Relaxed structures from a DFT study of an adlayer of atomic H on Ru/Si-terminated CsCl-type RuSi(110)

They can include metastable forms and reference structures, such as a clean host or a free molecule. Learned potentials proposed many of the starting structures, and made any amorphous part.

A slab (H23Ru32Si32), relaxed in rev-vdW-DF2 with the first 32 atoms held:
87
Lattice="10.1525 0 0 -3.3842 9.5719 0 0 0 22.5" pbc="T T F"
Ru 0.846 1.196 6
Si 3.384 1.196 6
Ru 5.922 1.196 6
Si 8.46 1.196 6
Si 0 3.59 6
Ru 2.538 3.59 6
Si 5.076 3.59 6
Ru 7.614 3.59 6
Ru -0.846 5.982 6
Si 1.692 5.982 6
Ru 4.23 5.982 6
Si 6.768 5.982 6
Si -1.692 8.375 6
Ru 0.846 8.375 6
Si 3.384 8.375 6
Ru 5.922 8.375 6
Si 0 0 8.072
Ru 2.538 0 8.072
Si 5.076 0 8.072
Ru 7.614 0 8.072
Ru -0.846 2.393 8.072
Si 1.692 2.393 8.072
Ru 4.23 2.393 8.072
Si 6.768 2.393 8.072
Si -1.692 4.786 8.072
Ru 0.846 4.786 8.072
Si 3.384 4.786 8.072
Ru 5.922 4.786 8.072
Ru -2.538 7.179 8.072
Si 0 7.179 8.072
Ru 2.538 7.179 8.072
Si 5.076 7.179 8.072
Ru 5.94 1.184 10.107
Si 8.389 1.194 10.147
Si 3.368 1.252 10.143
Ru 2.569 3.574 10.081
Si 5.124 3.593 10.113
Ru -0.838 5.984 10.118
Si 1.623 5.965 10.141
Ru 4.212 5.98 10.123
Si 3.391 8.312 10.129
Ru 0.837 8.416 10.111
Ru 5.959 8.359 10.111
Ru 0.8 1.186 10.16
Si 0.018 3.541 10.163
Ru 7.604 3.65 10.16
Si 6.751 6.036 10.159
Si -1.635 8.383 10.156
Si 5.124 0.035 12.042
Si 3.309 4.794 11.99
Si 6.608 9.569 12.019
Si -1.616 4.854 12.062
Ru 4.477 2.591 12.241
Ru 2.282 7.051 12.249
Ru 2.729 0.303 12.334
Ru 0.863 4.439 12.298
Ru 4.125 9.266 12.271
Ru 8.957 2.296 12.418
Ru 5.973 5.124 12.384
Ru -2.252 7.415 12.362
H 7.66 1.26 13.015
H 0.986 6.007 12.999
H 6.421 6.72 13.026
H 0.288 2.991 13.061
Si 0.164 7.814 13.248
H -1.817 8.891 13.231
H 1.695 1.22 13.347
H 5.447 1.731 13.276
Si 6.755 3.053 13.283
Si 4.393 7.056 13.331
H -0.306 1.23 13.368
Si 2.334 2.771 13.356
H -1.263 6.609 13.445
H 5.086 8.756 13.523
H 4.829 5.215 13.571
H 3.167 9.536 13.577
H 3.409 0.188 13.819
H 4.09 2.982 13.807
H 7.314 7.801 13.838
H 0.467 4.689 13.858
H 6.671 4.881 13.853
H 2.587 6.905 13.878
H 8.742 2.666 13.974
H 0.173 7.711 14.744
H 6.663 2.82 14.764
H 4.649 7.038 14.81
H 2.219 2.78 14.855

A slab (H23Ru32Si32), relaxed in rev-vdW-DF2 with the first 32 atoms held:
87
Lattice="10.1525 0 0 -3.3842 9.5719 0 0 0 22.5" pbc="T T F"
Ru 0.846 1.196 6
Si 3.384 1.196 6
Ru 5.922 1.196 6
Si 8.46 1.196 6
Si 0 3.59 6
Ru 2.538 3.59 6
Si 5.076 3.59 6
Ru 7.614 3.59 6
Ru -0.846 5.982 6
Si 1.692 5.982 6
Ru 4.23 5.982 6
Si 6.768 5.982 6
Si -1.692 8.375 6
Ru 0.846 8.375 6
Si 3.384 8.375 6
Ru 5.922 8.375 6
Si 0 0 8.072
Ru 2.538 0 8.072
Si 5.076 0 8.072
Ru 7.614 0 8.072
Ru -0.846 2.393 8.072
Si 1.692 2.393 8.072
Ru 4.23 2.393 8.072
Si 6.768 2.393 8.072
Si -1.692 4.786 8.072
Ru 0.846 4.786 8.072
Si 3.384 4.786 8.072
Ru 5.922 4.786 8.072
Ru -2.538 7.179 8.072
Si 0 7.179 8.072
Ru 2.538 7.179 8.072
Si 5.076 7.179 8.072
Ru 0.81 1.195 10.145
Ru 5.959 1.153 10.127
Si 8.406 1.208 10.11
Si 0.024 3.548 10.149
Ru 2.583 3.584 10.093
Si 5.134 3.595 10.139
Ru 7.616 3.63 10.139
Ru -0.849 5.993 10.12
Si 1.626 5.959 10.149
Ru 4.21 5.985 10.104
Si 6.747 6.029 10.143
Ru 0.823 8.425 10.097
Ru 5.95 8.363 10.13
Si 3.37 1.25 10.151
Si 3.381 8.3 10.155
Si -1.639 8.378 10.162
Si 10.038 0.052 11.997
Si 3.361 4.85 12.028
Si 1.744 9.557 12.039
Si -1.619 4.826 12.053
Ru 4.473 2.553 12.245
Ru 2.685 0.285 12.34
Ru 0.853 4.43 12.28
Ru 6.001 5.059 12.281
Ru 2.188 7.054 12.264
Ru -2.337 7.379 12.348
Ru 8.958 2.273 12.406
Ru 4.199 9.183 12.418
H 7.684 1.232 13.028
H 0.313 2.961 13.018
H 0.942 5.99 13.008
H 3.589 7.596 13.068
H -1.9 8.919 13.187
H 5.42 1.673 13.279
Si 2.342 2.795 13.344
Si 6.732 3.029 13.278
H 4.769 5.498 13.311
H -1.18 6.607 13.318
Si 5.617 7.273 13.33
Si 0.149 7.833 13.309
H 1.707 1.233 13.364
H -0.309 1.291 13.42
H 3.179 9.551 13.642
H 3.364 0.156 13.828
H 4.104 2.995 13.798
H 0.444 4.667 13.84
H 6.622 4.832 13.801
H 2.496 6.722 13.832
H 8.709 2.715 13.941
H 7.306 7.565 13.931
H 4.934 9.012 13.864
H 2.218 2.801 14.844
H 6.66 2.783 14.759
H 5.334 7.107 14.798
H 0.091 7.712 14.804

A slab (H23Ru32Si32), relaxed in rev-vdW-DF2 with the first 32 atoms held:
87
Lattice="10.1525 0 0 -3.3842 9.5719 0 0 0 22.5" pbc="T T F"
Ru 0.846 1.196 6
Si 3.384 1.196 6
Ru 5.922 1.196 6
Si 8.46 1.196 6
Si 0 3.59 6
Ru 2.538 3.59 6
Si 5.076 3.59 6
Ru 7.614 3.59 6
Ru -0.846 5.982 6
Si 1.692 5.982 6
Ru 4.23 5.982 6
Si 6.768 5.982 6
Si -1.692 8.375 6
Ru 0.846 8.375 6
Si 3.384 8.375 6
Ru 5.922 8.375 6
Si 0 0 8.072
Ru 2.538 0 8.072
Si 5.076 0 8.072
Ru 7.614 0 8.072
Ru -0.846 2.393 8.072
Si 1.692 2.393 8.072
Ru 4.23 2.393 8.072
Si 6.768 2.393 8.072
Si -1.692 4.786 8.072
Ru 0.846 4.786 8.072
Si 3.384 4.786 8.072
Ru 5.922 4.786 8.072
Ru -2.538 7.179 8.072
Si 0 7.179 8.072
Ru 2.538 7.179 8.072
Si 5.076 7.179 8.072
Ru 0.796 1.209 10.124
Si 3.371 1.248 10.145
Ru 5.938 1.182 10.102
Si 0.027 3.542 10.117
Ru 2.592 3.587 10.098
Si 5.129 3.586 10.138
Ru 7.599 3.621 10.123
Ru -0.85 5.986 10.12
Ru 4.193 5.992 10.149
Si 3.397 8.327 10.138
Ru 0.84 8.409 10.127
Ru 5.969 8.369 10.11
Si 8.396 1.18 10.152
Si 1.625 5.964 10.161
Si 6.747 6.034 10.153
Si -1.637 8.385 10.155
Si 5.137 0.035 12.029
Si 10.128 0.063 12.047
Si -1.583 4.717 11.987
Si 3.353 4.811 12.052
Ru 2.61 0.298 12.267
Ru 4.468 2.556 12.276
Ru 0.853 4.416 12.272
Ru 6.033 5.048 12.322
Ru -2.324 7.405 12.347
Ru 4.219 9.223 12.272
Ru 8.951 2.257 12.414
Ru 2.163 7.075 12.42
H 0.325 2.91 12.987
H 0.876 5.962 13.025
H 3.648 7.756 13.026
H 7.683 1.155 13.086
H 7.281 5.976 13.194
H 1.508 0.956 13.324
H 5.306 1.558 13.312
Si 2.291 2.649 13.271
Si 6.69 2.947 13.309
H 4.979 5.926 13.316
H -1.139 6.654 13.304
Si 5.643 7.567 13.307
Si 0.026 7.904 13.37
H 2.995 6.091 13.456
H -0.501 1.452 13.652
H 3.216 0.123 13.797
H 8.579 2.933 13.848
H 4.067 3.035 13.806
H -2.64 7.983 13.847
H 3.827 9.436 13.842
H 0.496 4.601 13.852
H 6.378 4.62 13.904
H 1.945 7.434 13.978
H 2.102 2.595 14.761
H 6.632 2.633 14.779
H 5.544 7.471 14.803
H -0.03 7.771 14.867
